Relaxed structures: Fm-3m TiN(100) on Pm-3m NbRh3(100)

8 cells of TiN(100) on 5 of NbRh3(100), with [010] along [012]; the film is strained by +1.9% and +1.9% in the plane and −0.5% along its normal. The learned potential PET-MAD placed the film on the substrate, for up to three pairs of terminations. DFT then relaxed up to 6 Å on each side of the interface, with the rest of the substrate held and the rest of the film rigid, and the same atoms of each slab alone.

The interface (48 N, 15 Nb, 45 Rh and 48 Ti atoms), relaxed in r2SCAN+rVV10:
156
Lattice="3.8597 7.7194 0 -7.7194 3.8597 0 0 0 35.84" pbc="T T F"
Rh -1.93 1.93 6.817
Rh -5.789 5.789 6.817
Rh -1.93 5.789 6.817
Rh 1.93 5.789 6.817
Rh -1.93 9.649 6.817
Nb -7.717 3.859 6.864
Nb -3.857 3.859 6.864
Nb 0.002 3.859 6.864
Nb -3.857 7.719 6.864
Nb 0.002 7.719 6.864
Rh -0.001 1.928 8.676
Rh -5.791 3.86 8.677
Rh -1.932 3.86 8.677
Rh 1.928 3.86 8.677
Rh -3.86 5.788 8.676
Rh -0.001 5.788 8.676
Rh -1.932 7.719 8.677
Rh 1.928 7.719 8.677
Rh -3.86 9.648 8.676
Rh -0.001 9.648 8.676
Rh -1.929 1.93 10.626
Rh -5.789 5.789 10.626
Rh -1.929 5.789 10.626
Rh 1.93 5.789 10.626
Rh -1.929 9.649 10.626
Nb -0.001 0.001 10.664
Nb -3.86 3.86 10.664
Nb -0.001 3.86 10.664
Nb -3.86 7.72 10.664
Nb -0.001 7.72 10.664
Rh -3.862 1.934 12.54
Rh 0.002 1.925 12.54
Rh -1.926 3.862 12.539
Rh 1.933 3.873 12.541
Rh -3.874 5.793 12.541
Rh -1.934 7.705 12.541
Rh 1.925 7.717 12.54
Rh -3.846 9.645 12.541
Rh -5.79 3.86 12.576
Rh 0 5.789 12.576
Rh -1.932 1.929 14.491
Nb -0.002 3.801 14.49
Nb -3.802 3.856 14.489
Rh -2.022 5.777 14.488
Rh 2.022 5.799 14.487
Rh -5.801 5.882 14.488
Nb -3.86 7.719 14.542
Nb 3.801 7.72 14.49
Nb 0.001 7.777 14.49
Rh -1.919 9.557 14.488
Rh -5.79 3.86 16.137
Rh 0.001 5.788 16.137
Rh -0.016 1.821 16.446
Rh -3.848 2.036 16.447
Rh -1.823 3.845 16.447
Rh 1.822 7.733 16.446
Rh 1.916 3.944 16.462
Rh -3.946 5.775 16.461
Rh -1.917 7.632 16.462
Rh -3.775 9.661 16.462
N 0.016 0.976 18.544
Ti -1.934 1.92 18.476
N -3.887 2.859 18.543
N -0.995 3.868 18.544
Ti -3.863 7.708 18.496
N 0.982 7.685 18.543
Ti 0.986 2.864 18.58
Ti -5.799 3.843 18.551
Ti -2.89 4.83 18.58
N 1.899 4.781 18.553
N -4.8 5.751 18.552
Ti -0.012 5.774 18.551
Ti 2.866 6.715 18.579
N -1.911 6.773 18.553
Ti -0.988 8.687 18.581
N -2.933 9.661 18.553
N -1.933 1.915 20.595
N 0.958 2.877 20.621
N -5.798 3.846 20.634
N -2.897 4.814 20.621
N -0.01 5.776 20.634
N 2.888 6.741 20.621
N -3.863 7.705 20.592
N -0.975 8.671 20.622
Ti -0.049 0.977 20.659
Ti -3.824 2.854 20.659
Ti -0.999 3.804 20.659
Ti 1.953 4.783 20.664
Ti -4.804 5.805 20.665
Ti -1.965 6.768 20.665
Ti 0.987 7.747 20.659
Ti -2.931 9.607 20.664
N 0.002 0.946 22.745
Ti -1.949 1.919 22.734
N -3.873 2.886 22.746
Ti 0.975 2.891 22.727
Ti -5.781 3.842 22.734
N -0.963 3.852 22.746
Ti -2.911 4.802 22.727
N 1.914 4.814 22.748
N -4.833 5.765 22.747
Ti 0.006 5.773 22.734
N -1.925 6.738 22.747
Ti 2.881 6.729 22.727
Ti -3.876 7.707 22.732
N 0.955 7.697 22.746
Ti -0.959 8.678 22.727
N -2.896 9.645 22.747
Ti -0.006 0.95 24.845
N -1.933 1.915 24.819
Ti -3.866 2.88 24.845
N 0.962 2.88 24.819
N -5.793 3.845 24.819
Ti -0.971 3.845 24.845
N -2.898 4.81 24.819
Ti 1.923 4.81 24.845
Ti -4.831 5.775 24.845
N -0.003 5.775 24.819
Ti -1.936 6.74 24.845
N 2.892 6.74 24.819
N -3.863 7.705 24.819
Ti 0.959 7.705 24.845
N -0.968 8.669 24.819
Ti -2.901 9.634 24.845
N -0.004 0.949 26.934
Ti -1.935 1.914 26.914
N -3.863 2.879 26.934
Ti 0.96 2.879 26.914
Ti -5.794 3.843 26.914
N -0.969 3.844 26.934
Ti -2.9 4.808 26.914
N 1.926 4.809 26.934
N -4.828 5.774 26.934
Ti -0.005 5.773 26.914
N -1.933 6.739 26.934
Ti 2.89 6.738 26.914
Ti -3.865 7.703 26.914
N 0.961 7.704 26.934
Ti -0.97 8.668 26.914
N -2.898 9.634 26.934
Ti -0.003 0.948 28.896
Ti -3.863 2.878 28.896
Ti -0.968 3.843 28.896
Ti 1.927 4.808 28.896
Ti -4.827 5.773 28.896
Ti -1.933 6.738 28.896
Ti 0.962 7.703 28.896
Ti -2.898 9.632 28.896
N -1.931 1.916 29.059
N 0.964 2.881 29.059
N -5.791 3.846 29.059
N -2.896 4.811 29.059
N -0.001 5.776 29.059
N 2.894 6.74 29.059
N -3.861 7.705 29.059
N -0.966 8.67 29.059

The strained slab of Fm-3m TiN(100) alone (48 N and 48 Ti atoms), relaxed in r2SCAN+rVV10:
96
Lattice="3.8597 7.7194 0 -7.7194 3.8597 0 0 0 24" pbc="T T F"
N -0.006 0.946 6.729
N -3.865 2.876 6.729
N -0.971 3.841 6.729
N 1.925 4.806 6.729
N -4.83 5.771 6.729
N -1.936 6.736 6.729
N 0.96 7.701 6.729
N -2.901 9.63 6.729
Ti -1.935 1.911 6.882
Ti 0.959 2.876 6.881
Ti -5.795 3.84 6.881
Ti -2.9 4.805 6.881
Ti -0.006 5.771 6.881
Ti 2.889 6.735 6.881
Ti -3.865 7.7 6.882
Ti -0.971 8.665 6.881
N -1.935 1.911 8.845
N 0.959 2.876 8.845
N -5.795 3.841 8.845
N -2.9 4.806 8.845
N -0.006 5.771 8.845
N 2.889 6.736 8.845
N -3.865 7.701 8.845
N -0.97 8.665 8.845
Ti -0.003 0.946 8.893
Ti -3.868 2.877 8.893
Ti -0.968 3.842 8.893
Ti 1.922 4.806 8.893
Ti -4.832 5.769 8.893
Ti -1.933 6.735 8.893
Ti 0.958 7.699 8.893
Ti -2.899 9.633 8.893
Ti -1.937 1.912 10.938
Ti 0.96 2.877 10.938
Ti -5.793 3.841 10.938
Ti -2.901 4.805 10.938
Ti -0.004 5.771 10.938
Ti 2.888 6.735 10.938
Ti -3.866 7.7 10.938
Ti -0.969 8.666 10.938
N -0.006 0.946 10.982
N -3.865 2.876 10.982
N -0.971 3.841 10.982
N 1.925 4.806 10.982
N -4.83 5.771 10.982
N -1.935 6.736 10.982
N 0.96 7.701 10.982
N -2.901 9.63 10.981
N -1.933 1.912 13.037
N 0.961 2.877 13.037
N -5.793 3.841 13.037
N -2.898 4.806 13.037
N -0.003 5.771 13.037
N 2.891 6.736 13.037
N -3.863 7.701 13.037
N -0.969 8.666 13.037
Ti -0.007 0.947 13.063
Ti -3.866 2.877 13.063
Ti -0.972 3.841 13.063
Ti 1.923 4.806 13.063
Ti -4.831 5.771 13.063
Ti -1.937 6.736 13.063
Ti 0.958 7.701 13.063
Ti -2.901 9.631 13.063
Ti -1.935 1.91 15.132
Ti 0.96 2.875 15.132
Ti -5.795 3.84 15.132
Ti -2.9 4.805 15.132
Ti -0.005 5.77 15.132
Ti 2.889 6.735 15.132
Ti -3.865 7.7 15.132
Ti -0.97 8.665 15.132
N -0.004 0.946 15.152
N -3.864 2.876 15.152
N -0.969 3.841 15.152
N 1.926 4.806 15.152
N -4.829 5.771 15.152
N -1.934 6.735 15.152
N 0.961 7.7 15.152
N -2.899 9.63 15.152
Ti -0.003 0.945 17.113
Ti -3.863 2.875 17.113
Ti -0.968 3.839 17.113
Ti 1.927 4.804 17.113
Ti -4.828 5.769 17.113
Ti -1.933 6.734 17.113
Ti 0.962 7.699 17.113
Ti -2.898 9.629 17.113
N -1.931 1.912 17.276
N 0.964 2.877 17.276
N -5.791 3.842 17.276
N -2.896 4.807 17.276
N -0.001 5.772 17.276
N 2.893 6.737 17.276
N -3.861 7.702 17.276
N -0.966 8.667 17.276

The interface (48 N, 15 Nb, 45 Rh and 48 Ti atoms), relaxed in r2SCAN+rVV10:
156
Lattice="3.8597 7.7194 0 -7.7194 3.8597 0 0 0 35.84" pbc="T T F"
Rh -3.858 1.93 6.781
Rh 0.002 1.93 6.781
Rh -5.787 3.857 6.781
Rh -1.927 3.857 6.781
Rh -3.858 5.789 6.781
Rh 0.002 5.789 6.781
Rh -5.787 7.717 6.781
Rh -1.927 7.717 6.781
Rh 1.932 7.717 6.781
Rh -3.858 9.649 6.781
Nb 0 0 8.537
Nb -3.859 3.859 8.537
Nb 0 3.859 8.537
Nb -3.859 7.719 8.537
Nb 0 7.719 8.537
Rh -1.93 1.929 8.578
Rh -5.79 5.788 8.578
Rh -1.93 5.788 8.578
Rh 1.93 5.788 8.578
Rh -1.93 9.648 8.578
Rh -3.859 1.929 10.514
Rh 0.001 1.929 10.514
Rh -5.791 3.859 10.514
Rh -1.931 3.859 10.514
Rh 1.929 3.859 10.514
Rh -3.859 5.788 10.514
Rh 0.001 5.789 10.514
Rh -1.931 7.719 10.514
Rh 1.929 7.719 10.514
Rh -3.859 9.648 10.514
Rh -1.937 1.923 12.43
Nb -3.864 3.855 12.411
Nb 0 3.859 12.391
Rh -5.783 5.782 12.429
Rh -1.936 5.796 12.43
Rh 1.937 5.795 12.43
Nb -3.857 7.723 12.412
Nb -0.004 7.722 12.412
Rh -1.93 9.649 12.432
Nb -3.855 11.574 12.412
Rh -0.004 1.947 14.35
Rh -5.76 3.816 14.411
Rh -1.914 3.865 14.351
Rh 1.912 3.855 14.352
Rh -3.861 5.788 14.38
Rh 0.006 5.772 14.353
Rh 1.929 7.716 14.38
Rh -1.959 7.763 14.411
Rh -0.044 9.619 14.41
Rh -3.817 9.678 14.412
Nb 0.071 0.156 16.207
Rh -1.927 1.87 16.221
Nb -3.703 3.784 16.214
Rh -5.731 5.791 16.23
Rh -1.99 5.788 16.224
Rh 1.93 5.848 16.233
Nb -0.072 7.568 16.21
Nb -4.01 7.786 16.203
Nb -0.005 3.863 16.326
Rh -1.932 9.654 16.533
N -2.994 3.023 18.479
N -0.006 3.868 18.461
N -6.873 4.746 18.473
N -0.857 6.855 18.478
N -4.744 8.585 18.472
Ti -0.959 1.857 18.566
Ti -4.998 3.926 18.628
Ti -2.02 4.825 18.571
Ti 0.943 5.885 18.575
Ti -5.711 6.783 18.569
Ti -2.732 7.676 18.626
Ti 0.048 8.862 18.626
N -1.937 9.661 18.604
Ti -3.921 10.457 18.628
N -3.865 5.803 18.719
N 1.923 7.73 18.719
N -0.994 1.947 20.645
Ti -0.006 3.865 20.635
N -1.932 4.858 20.647
N 0.978 5.797 20.648
N -5.8 6.746 20.646
Ti -2.912 2.938 20.674
N -4.848 3.885 20.685
Ti -6.795 4.827 20.674
Ti -3.87 5.808 20.707
Ti -0.942 6.781 20.675
N -2.886 7.72 20.685
Ti 1.926 7.738 20.707
Ti -4.818 8.663 20.676
N 0.006 8.713 20.685
Ti -1.938 9.659 20.71
N -3.879 10.611 20.686
Ti -0.923 1.988 22.759
N -2.903 2.917 22.776
Ti -4.883 3.853 22.773
N -0.007 3.873 22.76
N -6.77 4.836 22.775
Ti -1.891 4.788 22.759
N -3.866 5.8 22.804
Ti 0.909 5.757 22.759
Ti -5.841 6.816 22.759
N -0.962 6.767 22.776
N 1.923 7.73 22.804
Ti -2.848 7.75 22.773
N -4.831 8.688 22.776
Ti -0.025 8.748 22.773
N -1.936 9.663 22.775
Ti -3.848 10.574 22.773
N -0.97 1.942 24.851
Ti -2.903 2.907 24.877
N -4.83 3.872 24.851
Ti -0.008 3.872 24.877
Ti -6.763 4.837 24.877
N -1.935 4.837 24.851
Ti -3.868 5.802 24.877
N 0.96 5.802 24.851
N -5.795 6.766 24.851
Ti -0.973 6.767 24.877
N -2.9 7.732 24.851
Ti 1.922 7.732 24.877
Ti -4.833 8.696 24.877
N -0.005 8.696 24.851
Ti -1.938 9.661 24.877
N -3.865 10.626 24.851
Ti -0.972 1.941 26.945
Ti -4.831 3.87 26.945
Ti -1.937 4.835 26.945
Ti 0.958 5.8 26.945
Ti -5.796 6.765 26.945
Ti -2.901 7.73 26.945
Ti -0.007 8.695 26.945
Ti -3.866 10.625 26.945
N -2.9 2.906 26.965
N -0.005 3.871 26.965
N -6.76 4.836 26.965
N -3.865 5.801 26.965
N -0.97 6.766 26.965
N 1.925 7.731 26.965
N -4.83 8.696 26.965
N -1.935 9.661 26.965
Ti -2.899 2.905 28.927
Ti -0.005 3.87 28.927
Ti -6.759 4.835 28.927
Ti -3.864 5.8 28.927
Ti -0.97 6.765 28.927
Ti 1.925 7.73 28.927
Ti -4.829 8.694 28.927
Ti -1.934 9.659 28.927
N -0.968 1.943 29.09
N -4.827 3.873 29.09
N -1.933 4.838 29.09
N 0.962 5.802 29.09
N -5.792 6.767 29.09
N -2.898 7.732 29.09
N -0.003 8.697 29.09
N -3.862 10.627 29.09
